Relaxed structures from a DFT study of an O vacancy holding one H in amorphous In2O3

They can include metastable forms and reference structures, such as a clean host or a free molecule. Learned potentials proposed many of the starting structures, and made any amorphous part.

A periodic cell (HIn72O107, charge +1), relaxed in r2SCAN:
180
Lattice="13.4645 0 0 0 13.4645 0 0 0 13.4645" pbc="T T T"
O 0.562 4.319 0.071
O 2.814 1.947 0.189
In 7.077 0.01 0.26
In 0.856 0.634 0.329
O 8.374 1.669 0.252
In 7.812 5.132 0.329
In 13.386 6.596 0.251
In 10.387 1.05 0.415
In 4.705 2.98 0.531
In 3.877 13.415 0.532
In 10.444 7.743 0.596
O 4.248 7.794 0.61
O 5.563 11.946 0.605
O 11.483 5.898 0.723
In 8.897 10.651 0.699
O 12.512 8.485 0.804
In 3.163 6.028 0.885
In 6.382 7.831 0.974
O 2.04 12.487 0.966
O 12.321 0.404 1.09
O 11.346 2.938 1.121
O 8.6 6.997 1.227
O 9.911 12.531 1.213
O 13.055 11.007 1.679
O 10.209 9.509 1.807
O 6.397 5.888 1.894
O 2.064 9.229 1.879
O 3.417 4.181 1.978
O 1.224 6.019 2.014
In 1.236 3.883 2.089
O 0.905 1.818 2.212
O 8.817 4.378 2.162
O 7.168 0.44 2.348
O 5.96 3.028 2.267
In 10.969 4.674 2.279
In 8.096 2.471 2.417
In 11.699 12.341 2.443
O 4.024 0.762 2.499
O 5.853 9.074 2.583
In 1.67 11.213 2.572
In 5.897 11.152 2.565
O 7.993 11.111 2.667
O 9.943 1.375 2.793
In 12.227 1.834 2.812
In 12.516 9.217 2.782
In 3.863 8.808 2.975
O 3.811 10.989 3.134
In 5.097 4.95 3.178
In 8.343 6.289 3.242
O 3.759 6.671 3.172
In 8.859 13.022 3.241
O 12.748 3.859 3.309
In 2.36 1.27 3.691
In 5.657 1.274 3.686
O 10.391 5.94 3.803
In 1.791 6.888 3.85
In 9.344 9.804 3.844
O 12.51 0.129 3.906
O 10.409 11.705 4.003
O 13.46 7.826 4.103
O 8.204 8.166 4.13
O 1.889 12.756 4.103
O 0.192 10.704 4.229
O 5.88 12.422 4.318
O 11.17 9.005 4.378
O 7.345 2.303 4.511
O 1.829 3.091 4.532
O 6.895 5.946 4.785
O 2.679 8.75 4.819
In 3.812 12.232 4.839
O 4.895 4.013 4.995
In 11.562 7.115 5.095
O 4.152 0.886 5.201
In 0.022 3.869 5.338
In 0.092 12.569 5.38
O 8.528 13.175 5.383
O 1.607 5.543 5.461
In 6.867 8.007 5.646
O 5.656 9.72 5.623
In 0.603 9.341 5.745
In 6.882 4.094 5.778
In 6.862 11.552 5.926
In 3.098 4.059 5.964
O 8.608 10.494 5.993
O 12.409 5.442 6.141
In 10.224 12.094 6.103
O 11.971 2.683 6.175
In 8.373 1.531 6.342
O 8.884 3.543 6.419
O 1.185 0.528 6.511
In 3.815 9.3 6.587
In 10.705 4.35 6.715
O 10.034 6.536 6.739
O 3.449 11.484 6.736
O 12.836 7.964 6.765
O 11.952 13.088 6.79
H 5.023 7.228 6.884
O 6.514 2.293 7.141
In 4.777 1.104 7.192
O 0.535 11.039 7.222
In 1.163 6.528 7.266
O 1.938 8.52 7.329
O 3.611 2.765 7.445
O 10.795 10.716 7.526
In 13.049 1.467 7.57
O 7.664 8.281 7.577
O 6.174 12.68 7.574
O 6.869 5.157 7.702
O 2.966 5.414 7.819
O 0.726 3.391 7.959
In 1.931 12.69 7.985
O 8.947 0.647 8.144
In 9.053 9.788 8.113
In 8.491 6.499 8.156
In 11.596 7.064 8.183
In 4.947 6.025 8.326
O 4.612 9.595 8.5
In 12.271 11.72 8.567
O 3.78 0.111 8.75
O 10.921 5.024 8.758
In 4.652 11.614 8.793
In 6.815 3.328 8.951
O 13.456 6.342 8.97
In 1.213 9.588 9.019
In 2.683 3.615 9.073
O 0.242 13.343 9.108
O 10.255 8.29 9.202
O 12.022 2.141 9.338
In 12.895 4.201 9.441
In 7.407 13.17 9.381
O 2.428 11.251 9.532
O 8.521 11.27 9.532
O 5.087 4.282 9.64
In 10.094 1.425 9.758
O 12.794 9.997 9.788
O 8.725 3.188 9.926
O 6.37 1.594 10.106
O 11.163 12.874 10.059
O 8.3 6.226 10.175
O 4.895 6.816 10.219
O 2.297 8.232 10.169
In 4.377 8.764 10.39
O 5.735 12.286 10.516
O 1.389 4.609 10.564
O 3.113 2.375 10.65
In 9.856 4.918 10.726
In 4.523 0.848 10.834
O 6.441 9.267 10.768
In 12.788 0.56 10.916
In 1.108 6.705 10.852
In 11.415 8.778 10.949
O 8.66 0.461 11.016
O 11.859 4.589 11.214
In 9.633 11.96 11.176
In 5.333 5.257 11.535
In 7.822 7.921 11.482
In 2.105 11.595 11.59
O 12.786 7.377 11.682
In 7.85 2.471 11.815
O 11.077 1.593 11.953
O 3.953 10.101 12.022
O 3.31 13.123 11.99
O 9.824 7.92 12.073
O 0.341 1.948 12.168
In 2.048 3.318 12.196
O 10.902 10.557 12.221
In 6.082 10.8 12.163
O 0.186 12.559 12.221
O 1.123 9.963 12.368
O 9.12 4.158 12.505
O 6.669 6.573 12.617
O 6.381 3.774 12.71
O 8.015 11.877 12.655
In 12.231 3.345 12.758
O 3.752 4.646 12.788
O 1.849 6.975 12.892
O 5.459 1.135 12.994
In 12.824 10.709 13.083
In 2.644 8.938 13.309
O 7.352 9.379 13.367

A periodic cell (HIn72O107, charge +1), relaxed in HSE06:
180
Lattice="13.4645 0 0 0 13.4645 0 0 0 13.4645" pbc="T T T"
O 0.547 4.308 0.046
O 8.362 1.656 0.244
O 2.811 1.945 0.171
In 13.351 6.609 0.24
In 7.063 0.009 0.268
In 0.848 0.642 0.322
In 7.814 5.135 0.338
In 10.372 1.049 0.424
In 4.693 2.974 0.522
O 4.247 7.72 0.496
In 3.873 13.424 0.53
In 10.428 7.765 0.604
O 5.555 11.96 0.624
O 11.461 5.916 0.715
In 8.828 10.661 0.726
O 12.498 8.475 0.835
In 3.116 6.022 0.864
In 6.338 7.818 0.965
O 2.038 12.527 0.991
O 12.314 0.402 1.085
O 11.344 2.941 1.107
O 8.596 6.987 1.213
O 9.899 12.537 1.222
O 13.053 11.01 1.686
O 10.171 9.535 1.773
O 6.408 5.905 1.947
O 2.107 9.265 1.866
In 1.195 3.886 2.039
O 3.379 4.18 1.961
O 1.191 6.004 2.014
O 0.899 1.834 2.2
O 8.807 4.371 2.158
O 5.929 3.032 2.265
In 10.954 4.679 2.253
O 7.171 0.459 2.353
In 8.079 2.479 2.428
In 11.685 12.337 2.429
O 4.024 0.781 2.495
O 5.774 9.088 2.533
In 5.87 11.149 2.572
In 1.683 11.237 2.575
O 7.965 11.133 2.679
O 9.928 1.382 2.781
In 12.216 1.823 2.791
In 12.565 9.213 2.785
In 3.829 8.823 3.036
In 5.047 4.935 3.13
O 3.723 6.68 3.117
In 8.347 6.317 3.236
O 3.793 11 3.185
In 8.856 13.03 3.24
O 12.731 3.837 3.286
In 2.36 1.288 3.656
In 5.659 1.257 3.679
O 10.398 5.978 3.747
In 9.369 9.817 3.814
O 12.506 0.121 3.881
In 1.786 6.846 3.855
O 10.403 11.708 3.994
O 0.029 7.835 4.103
O 8.176 8.226 4.055
O 1.892 12.792 4.101
O 0.236 10.703 4.24
O 11.182 8.984 4.329
O 5.87 12.405 4.33
O 7.311 2.321 4.511
O 1.836 3.068 4.571
O 7.035 5.997 4.88
O 2.696 8.705 4.86
In 3.798 12.259 4.861
O 4.907 4.159 5.014
In 11.577 7.106 5.07
O 4.177 0.899 5.204
In 0.016 3.859 5.296
In 0.092 12.58 5.367
O 8.548 13.197 5.376
O 1.607 5.532 5.482
In 6.955 8.041 5.652
O 5.676 9.686 5.659
In 6.9 4.124 5.783
In 0.621 9.335 5.757
In 6.857 11.541 5.928
In 3.109 4.058 5.969
O 8.605 10.508 5.996
O 12.377 5.412 6.062
In 10.223 12.098 6.088
O 12.012 2.684 6.197
In 8.35 1.534 6.343
O 8.904 3.524 6.386
O 1.176 0.501 6.532
In 3.835 9.291 6.611
In 10.716 4.33 6.715
O 12.857 7.926 6.741
O 3.458 11.472 6.733
O 10.053 6.524 6.752
O 11.956 13.077 6.768
H 5.004 7.221 6.98
O 6.507 2.302 7.142
In 4.776 1.112 7.195
O 0.542 11.029 7.217
In 1.202 6.538 7.282
O 1.947 8.526 7.348
O 3.632 2.781 7.451
O 10.793 10.742 7.516
In 13.05 1.45 7.584
O 7.728 8.287 7.578
O 6.18 12.665 7.575
O 6.891 5.136 7.732
O 2.964 5.388 7.836
O 0.721 3.337 8.03
In 1.923 12.673 7.988
In 8.495 6.484 8.141
In 9.088 9.794 8.129
O 8.908 0.664 8.151
In 11.612 7.05 8.171
In 4.947 5.991 8.363
O 4.589 9.611 8.529
In 12.279 11.714 8.556
O 3.782 0.106 8.735
O 10.945 4.998 8.743
In 4.657 11.622 8.79
In 6.815 3.302 8.959
O 13.463 6.32 8.95
In 1.23 9.593 9.03
In 2.641 3.589 9.064
O 0.234 13.331 9.107
O 10.33 8.316 9.191
O 11.997 2.115 9.34
In 7.409 13.152 9.392
In 12.886 4.185 9.451
O 2.422 11.261 9.538
O 8.538 11.262 9.544
In 10.083 1.397 9.75
O 5.14 4.283 9.677
O 12.82 10.005 9.772
O 8.714 3.166 9.935
O 11.161 12.868 10.048
O 6.366 1.577 10.123
O 8.386 6.267 10.165
O 4.857 6.796 10.246
O 2.286 8.232 10.189
In 4.383 8.748 10.398
O 5.742 12.267 10.508
O 3.119 2.378 10.64
O 1.383 4.613 10.573
In 9.852 4.879 10.707
In 4.519 0.848 10.832
In 1.097 6.703 10.85
O 6.444 9.238 10.793
In 12.777 0.546 10.909
In 11.434 8.802 10.947
O 8.665 0.446 11.011
O 11.838 4.548 11.209
In 9.642 11.957 11.181
In 7.835 7.914 11.498
In 5.324 5.257 11.563
In 2.121 11.595 11.587
O 12.776 7.377 11.666
In 7.841 2.475 11.826
O 11.082 1.562 11.973
O 3.961 10.088 12.016
O 3.34 13.103 11.99
O 9.813 8.04 12.099
O 0.343 1.937 12.153
In 2.045 3.311 12.181
O 10.978 10.6 12.171
In 6.077 10.787 12.161
O 0.214 12.576 12.217
O 1.145 9.997 12.412
O 9.087 4.164 12.486
O 6.69 6.558 12.617
In 12.233 3.31 12.743
O 6.373 3.776 12.734
O 8.007 11.876 12.663
O 3.739 4.632 12.79
O 1.803 6.982 12.901
O 5.453 1.134 13.004
In 12.846 10.756 13.084
In 2.658 8.927 13.305
O 7.297 9.389 13.398

A periodic cell (HIn72O107, charge +1), relaxed in r2SCAN:
180
Lattice="13.4645 0 0 0 13.4645 0 0 0 13.4645" pbc="T T T"
O 0.612 4.364 0.131
In 7.113 0.004 0.235
O 8.424 1.66 0.243
O 2.842 1.968 0.16
In 0.918 0.705 0.317
In 7.738 5.117 0.32
In 13.421 6.54 0.289
In 10.436 1.015 0.401
In 4.758 2.979 0.463
In 3.9 13.402 0.545
O 11.464 5.737 0.595
O 5.583 11.94 0.598
In 10.422 7.618 0.658
In 8.938 10.599 0.709
In 3.296 5.969 0.752
O 4.146 7.865 0.858
In 6.36 7.813 0.97
O 12.46 8.247 1.008
O 2.03 12.499 0.965
O 12.379 0.356 1.063
O 11.375 2.887 1.131
O 9.958 12.486 1.208
O 8.485 6.96 1.321
O 5.975 5.766 1.462
O 13.011 10.955 1.653
O 3.497 4.211 1.944
O 1.997 9.24 1.941
O 10.148 9.387 1.871
O 1.437 6.06 2.048
In 1.34 3.901 2.144
O 0.957 1.83 2.217
O 6.034 2.939 2.189
O 8.815 4.379 2.157
O 7.217 0.388 2.317
In 10.979 4.633 2.254
In 8.161 2.433 2.404
O 4.033 0.772 2.491
In 11.727 12.339 2.471
O 5.889 9.049 2.627
In 5.94 11.143 2.555
In 1.632 11.233 2.575
O 8.024 11.063 2.689
O 9.995 1.33 2.78
In 12.293 1.831 2.795
In 12.425 9.215 2.825
In 3.866 8.873 2.929
In 5.271 4.785 3.125
O 3.835 11.024 3.071
In 8.893 12.985 3.232
O 12.784 3.879 3.283
In 8.477 6.305 3.345
In 5.693 1.216 3.665
In 2.394 1.256 3.733
O 10.514 6.017 3.719
O 3.972 6.641 3.662
O 12.541 0.142 3.908
In 1.774 6.976 3.866
In 9.269 9.742 3.922
O 10.427 11.661 3.994
O 1.91 12.734 4.115
O 13.438 7.871 4.171
O 0.137 10.737 4.235
O 5.915 12.449 4.285
O 6.869 5.606 4.409
O 8.157 8.077 4.393
O 7.391 2.218 4.479
O 1.851 3.127 4.482
O 11.122 9.016 4.465
H 4.313 6.82 4.555
O 2.699 8.787 4.775
In 3.853 12.194 4.831
O 4.899 3.845 4.945
O 4.161 0.848 5.192
In 11.572 7.134 5.162
In 0.044 3.902 5.314
O 1.616 5.577 5.435
In 0.112 12.594 5.397
O 8.579 13.157 5.382
O 5.614 9.905 5.635
In 6.904 4.004 5.723
In 6.691 8.098 5.835
In 0.535 9.383 5.77
In 3.131 4.091 5.925
In 6.914 11.633 5.928
O 8.625 10.505 6.021
In 10.278 12.055 6.082
O 12.012 2.699 6.159
O 12.437 5.453 6.162
In 8.437 1.513 6.334
O 8.944 3.523 6.353
O 1.214 0.563 6.495
In 3.785 9.359 6.584
O 3.421 11.518 6.743
In 10.743 4.342 6.757
O 10.061 6.537 6.761
O 12.818 7.989 6.825
O 11.967 13.109 6.792
O 6.556 2.274 7.117
In 4.786 1.127 7.175
O 0.533 11.066 7.241
In 1.155 6.54 7.258
O 1.918 8.551 7.296
O 3.598 2.773 7.409
In 13.091 1.507 7.559
O 6.922 5.147 7.61
O 10.839 10.725 7.551
O 6.191 12.717 7.582
O 3.02 5.474 7.75
O 7.678 8.356 7.703
O 0.763 3.436 7.96
In 1.955 12.732 7.989
In 8.479 6.52 8.124
O 8.969 0.662 8.159
In 5.016 6.106 8.206
In 9.098 9.822 8.166
In 11.594 7.088 8.253
O 4.618 9.601 8.49
In 12.284 11.768 8.596
O 3.806 0.127 8.747
O 10.957 5.032 8.773
In 4.678 11.627 8.78
In 6.844 3.327 8.917
O 0.014 6.37 8.988
In 1.203 9.624 9.005
In 2.761 3.675 9.056
O 0.264 13.399 9.092
O 12.04 2.176 9.323
O 10.31 8.342 9.29
In 12.94 4.226 9.449
In 7.417 13.193 9.388
O 5.114 4.316 9.539
O 2.451 11.268 9.525
O 8.545 11.31 9.557
In 10.116 1.441 9.761
O 12.821 10.066 9.849
O 8.752 3.203 9.912
O 6.381 1.602 10.077
O 4.881 6.827 10.142
O 11.195 12.914 10.095
O 8.343 6.254 10.152
O 2.284 8.286 10.174
In 4.373 8.772 10.383
O 5.745 12.286 10.522
O 3.133 2.388 10.621
O 1.434 4.647 10.554
In 9.873 4.929 10.727
In 4.54 0.856 10.826
O 6.433 9.288 10.775
In 12.822 0.668 10.889
In 1.124 6.739 10.858
O 8.669 0.484 11.031
In 11.466 8.816 11.039
O 11.887 4.62 11.207
In 9.647 11.994 11.197
In 5.392 5.266 11.433
In 7.854 7.955 11.452
In 2.17 11.576 11.585
O 12.824 7.397 11.745
In 7.901 2.475 11.806
O 11.094 1.642 11.949
O 3.347 13.121 12.001
O 3.93 10.055 12.069
O 0.34 2.042 12.181
In 2.068 3.34 12.166
O 9.827 7.987 12.155
In 6.086 10.802 12.179
O 0.28 12.685 12.157
O 10.929 10.618 12.264
O 1.078 10.038 12.429
O 9.113 4.196 12.509
O 6.678 6.612 12.535
O 6.393 3.755 12.609
O 3.795 4.625 12.676
O 8.048 11.853 12.672
In 12.226 3.436 12.797
O 1.895 6.975 12.886
O 5.484 1.12 12.981
In 12.835 10.998 13.035
In 2.559 8.951 13.364
O 7.332 9.376 13.393

A periodic cell (HIn72O107, charge +1), relaxed in HSE06:
180
Lattice="13.4645 0 0 0 13.4645 0 0 0 13.4645" pbc="T T T"
O 2.852 1.978 0.148
O 0.598 4.37 0.119
In 7.102 0.003 0.241
O 8.414 1.648 0.231
In 0.915 0.711 0.313
In 7.73 5.121 0.317
In 13.386 6.559 0.279
In 10.42 1.018 0.417
In 4.759 2.992 0.456
In 3.902 13.418 0.541
O 11.442 5.784 0.607
O 5.577 11.948 0.613
In 3.256 5.969 0.75
In 10.4 7.651 0.659
In 8.871 10.607 0.753
O 4.123 7.841 0.853
In 6.331 7.804 0.97
O 12.442 8.264 1.017
O 2.034 12.539 0.987
O 12.374 0.361 1.064
O 11.378 2.896 1.114
O 9.948 12.484 1.218
O 8.474 6.961 1.317
O 5.982 5.765 1.461
O 13.005 10.967 1.668
O 3.481 4.222 1.933
O 2.02 9.291 1.918
O 10.1 9.397 1.866
In 1.32 3.914 2.112
O 8.816 4.364 2.123
O 1.417 6.059 2.068
O 0.958 1.853 2.198
O 6.016 2.935 2.187
In 10.961 4.64 2.226
O 7.225 0.394 2.316
In 8.146 2.44 2.408
O 4.037 0.777 2.49
In 11.711 12.344 2.465
O 5.841 9.06 2.604
In 5.914 11.141 2.565
In 1.64 11.259 2.581
O 7.997 11.071 2.723
O 9.98 1.333 2.757
In 12.293 1.828 2.765
In 12.443 9.218 2.829
In 3.838 8.876 2.936
In 5.272 4.782 3.117
O 3.821 11.028 3.114
In 8.891 12.989 3.233
O 12.767 3.863 3.258
In 8.477 6.324 3.334
In 5.699 1.197 3.655
In 2.401 1.279 3.697
O 10.503 6.023 3.69
O 3.957 6.638 3.659
O 12.533 0.149 3.888
In 1.769 6.948 3.896
In 9.255 9.732 3.936
O 10.42 11.658 3.987
O 1.907 12.774 4.106
O 13.454 7.884 4.165
O 6.914 5.524 4.346
O 0.164 10.745 4.257
O 5.904 12.445 4.292
O 8.119 8.079 4.41
O 11.114 8.989 4.428
O 7.37 2.207 4.478
O 1.84 3.115 4.5
H 4.31 6.817 4.543
O 2.706 8.76 4.784
In 3.84 12.227 4.837
O 4.891 3.915 4.968
In 11.573 7.119 5.14
O 4.173 0.865 5.189
In 0.023 3.896 5.271
In 0.109 12.615 5.383
O 8.595 13.169 5.379
O 1.601 5.565 5.47
In 6.911 3.999 5.719
O 5.628 9.914 5.676
In 0.532 9.381 5.782
In 3.123 4.079 5.931
In 6.687 8.116 5.897
In 6.916 11.637 5.928
O 8.629 10.526 6.017
O 12.387 5.42 6.085
In 10.284 12.055 6.066
O 12.056 2.7 6.197
In 8.416 1.505 6.34
O 8.961 3.493 6.326
O 1.204 0.538 6.521
In 3.787 9.38 6.581
O 3.417 11.526 6.731
In 10.744 4.319 6.759
O 10.074 6.526 6.779
O 12.841 7.945 6.802
O 11.973 13.095 6.775
O 6.546 2.272 7.117
In 4.775 1.134 7.173
In 1.209 6.558 7.285
O 1.928 8.565 7.3
O 0.54 11.051 7.251
O 3.595 2.776 7.416
O 10.84 10.746 7.542
In 13.104 1.497 7.586
O 6.958 5.123 7.615
O 6.199 12.708 7.584
O 7.736 8.374 7.722
O 3.037 5.46 7.76
O 0.773 3.384 8.049
In 1.949 12.715 7.994
In 8.482 6.52 8.113
O 8.939 0.672 8.168
In 5.041 6.091 8.194
In 11.613 7.066 8.239
In 9.136 9.83 8.184
O 4.59 9.624 8.499
In 12.294 11.759 8.589
O 3.808 0.123 8.735
O 10.988 5.005 8.763
In 4.687 11.639 8.777
In 6.848 3.304 8.918
O 0.028 6.349 8.973
In 1.225 9.631 9.013
In 2.741 3.664 9.057
O 0.26 13.385 9.099
O 12.024 2.149 9.337
O 10.384 8.358 9.277
In 7.421 13.177 9.4
In 12.94 4.211 9.466
O 5.16 4.324 9.544
O 2.448 11.278 9.533
O 8.567 11.307 9.572
In 10.11 1.411 9.754
O 12.847 10.065 9.83
O 8.746 3.182 9.915
O 6.382 1.587 10.085
O 8.422 6.286 10.14
O 4.893 6.822 10.123
O 11.193 12.904 10.087
O 2.284 8.272 10.171
In 4.386 8.76 10.372
O 5.753 12.269 10.516
O 3.162 2.407 10.625
O 1.44 4.658 10.572
In 9.874 4.893 10.707
In 4.543 0.859 10.828
O 6.439 9.269 10.799
In 12.811 0.647 10.891
In 1.117 6.741 10.86
O 8.677 0.473 11.028
In 11.482 8.836 11.034
O 11.872 4.581 11.211
In 9.657 11.99 11.21
In 5.384 5.269 11.432
In 7.862 7.943 11.454
In 2.181 11.584 11.581
O 12.817 7.399 11.731
In 7.894 2.477 11.811
O 11.109 1.606 11.974
O 3.373 13.108 12.001
O 3.938 10.033 12.057
O 0.357 2.03 12.168
In 2.077 3.341 12.16
O 9.812 8.082 12.171
O 10.999 10.649 12.218
In 6.081 10.79 12.184
O 0.297 12.694 12.166
O 1.101 10.069 12.449
O 9.077 4.206 12.483
O 6.684 6.605 12.523
O 6.38 3.754 12.607
O 3.791 4.642 12.677
O 8.047 11.85 12.687
In 12.246 3.391 12.781
O 1.86 6.988 12.901
O 5.482 1.12 12.991
In 12.86 11.014 13.05
In 2.567 8.951 13.358
O 7.28 9.39 13.43

A periodic cell (HIn72O107, charge +1), relaxed in r2SCAN:
180
Lattice="13.4645 0 0 0 13.4645 0 0 0 13.4645" pbc="T T T"
O 0.56 4.31 0.081
O 2.8 1.937 0.175
In 13.383 6.551 0.216
In 7.07 13.445 0.231
In 0.874 0.66 0.311
O 8.37 1.641 0.254
In 7.774 5.114 0.349
In 10.393 1.031 0.416
In 4.692 2.961 0.542
In 3.87 13.398 0.51
In 10.46 7.689 0.615
O 5.545 11.926 0.579
O 11.47 5.813 0.662
O 4.218 7.836 0.663
In 8.918 10.625 0.663
O 12.507 8.388 0.844
In 3.17 6.03 0.891
In 6.361 7.826 0.988
O 2.029 12.485 0.951
O 12.341 0.387 1.077
O 11.348 2.911 1.133
O 8.594 6.974 1.219
O 9.927 12.504 1.18
O 13.043 10.989 1.662
O 10.205 9.478 1.781
O 6.388 5.881 1.901
O 2.028 9.217 1.921
O 3.415 4.166 2.003
O 1.234 6.014 2.005
In 1.245 3.882 2.095
O 0.917 1.815 2.223
O 8.813 4.357 2.187
O 7.148 0.387 2.322
O 5.972 3.009 2.256
In 10.971 4.656 2.277
In 8.1 2.434 2.389
In 11.701 12.331 2.435
O 4.02 0.757 2.479
In 5.904 11.154 2.543
O 5.873 9.078 2.596
O 8 11.087 2.631
In 1.67 11.222 2.564
O 9.941 1.331 2.767
In 12.243 1.822 2.808
In 12.548 9.194 2.764
In 3.875 8.809 2.964
O 3.815 10.991 3.114
In 5.092 4.934 3.18
In 8.356 6.272 3.239
O 3.781 6.667 3.177
In 8.846 12.993 3.223
O 12.762 3.851 3.308
In 5.654 1.241 3.665
In 2.379 1.272 3.702
O 10.425 5.956 3.78
In 1.81 6.895 3.825
In 9.351 9.775 3.795
O 12.495 0.118 3.905
O 10.403 11.679 3.97
O 0.023 7.831 4.12
O 8.226 8.139 4.133
O 1.9 12.757 4.104
O 0.198 10.719 4.216
O 5.886 12.379 4.322
O 11.189 9.016 4.352
O 7.363 2.209 4.471
O 1.872 3.078 4.572
O 6.911 5.92 4.79
O 2.706 8.761 4.818
In 3.815 12.21 4.843
O 4.946 3.953 4.98
In 11.583 7.135 5.09
O 4.172 0.862 5.206
In 0.058 3.861 5.325
O 1.656 5.54 5.415
In 0.097 12.575 5.372
O 8.54 13.128 5.378
In 6.983 4.013 5.658
In 6.944 7.973 5.69
In 0.655 9.352 5.71
O 5.68 9.646 5.689
In 6.86 11.521 5.936
In 3.162 4.099 5.974
O 8.606 10.458 5.984
In 10.242 12.037 6.055
O 11.985 2.71 6.156
O 9.018 3.463 6.176
O 12.494 5.464 6.163
In 8.436 1.489 6.323
O 1.166 0.543 6.504
In 3.819 9.278 6.616
In 10.729 4.394 6.696
O 10.131 6.6 6.705
O 3.451 11.462 6.741
O 12.853 8.019 6.755
O 11.932 13.083 6.771
O 6.574 2.32 7.109
In 4.812 1.132 7.189
In 1.078 6.516 7.194
O 0.53 11.051 7.218
O 1.936 8.499 7.321
O 3.663 2.806 7.473
O 10.793 10.709 7.527
In 13.001 1.467 7.556
O 7.373 5.067 7.595
O 7.706 8.261 7.623
O 6.167 12.669 7.573
H 6.57 5.629 7.671
O 2.79 5.378 7.858
O 0.661 3.343 7.99
In 1.924 12.729 7.98
In 9.039 9.822 8.114
O 8.92 0.665 8.17
In 11.663 7.128 8.193
In 8.748 6.628 8.299
In 4.619 6.291 8.455
O 4.579 9.572 8.552
In 12.24 11.752 8.567
O 3.783 0.135 8.734
O 10.836 5.091 8.759
In 4.623 11.608 8.79
In 6.868 3.31 8.941
In 1.151 9.65 8.943
In 2.55 3.571 9.037
O 13.45 6.33 8.966
O 0.214 13.371 9.089
O 10.239 8.269 9.205
O 11.975 2.16 9.328
In 7.382 13.166 9.385
In 12.845 4.223 9.454
O 2.405 11.291 9.512
O 8.49 11.263 9.55
O 5.367 4.542 9.564
In 10.07 1.429 9.786
O 12.736 10.016 9.774
O 8.733 3.181 9.962
O 6.344 1.591 10.072
O 11.143 12.89 10.065
O 2.157 8.406 10.214
O 8.293 6.25 10.254
O 4.202 6.7 10.494
In 4.27 8.748 10.45
O 5.713 12.267 10.518
O 1.329 4.597 10.577
O 3.236 2.51 10.652
In 4.507 0.855 10.822
In 9.823 4.913 10.785
In 1.189 6.716 10.824
O 6.342 9.161 10.808
In 12.777 0.6 10.899
O 8.624 0.458 11.034
In 11.446 8.77 10.983
O 11.816 4.577 11.22
In 9.616 11.968 11.179
In 5.299 5.263 11.548
In 7.825 7.932 11.557
In 2.111 11.575 11.581
O 12.814 7.343 11.652
In 7.821 2.466 11.836
O 11.071 1.596 11.959
O 3.258 13.161 11.965
O 0.344 1.976 12.145
O 9.841 7.952 12.099
O 3.899 10.126 12.06
In 2.053 3.342 12.195
O 10.886 10.579 12.228
In 6.051 10.771 12.15
O 0.194 12.608 12.186
O 1.077 10.008 12.425
O 9.094 4.132 12.55
O 6.628 6.567 12.63
O 7.995 11.842 12.637
O 6.356 3.763 12.714
In 12.224 3.357 12.774
O 3.745 4.62 12.838
O 1.854 6.971 12.892
O 5.454 1.12 12.976
In 12.797 10.841 13.058
In 2.58 8.941 13.342
O 7.348 9.354 13.354
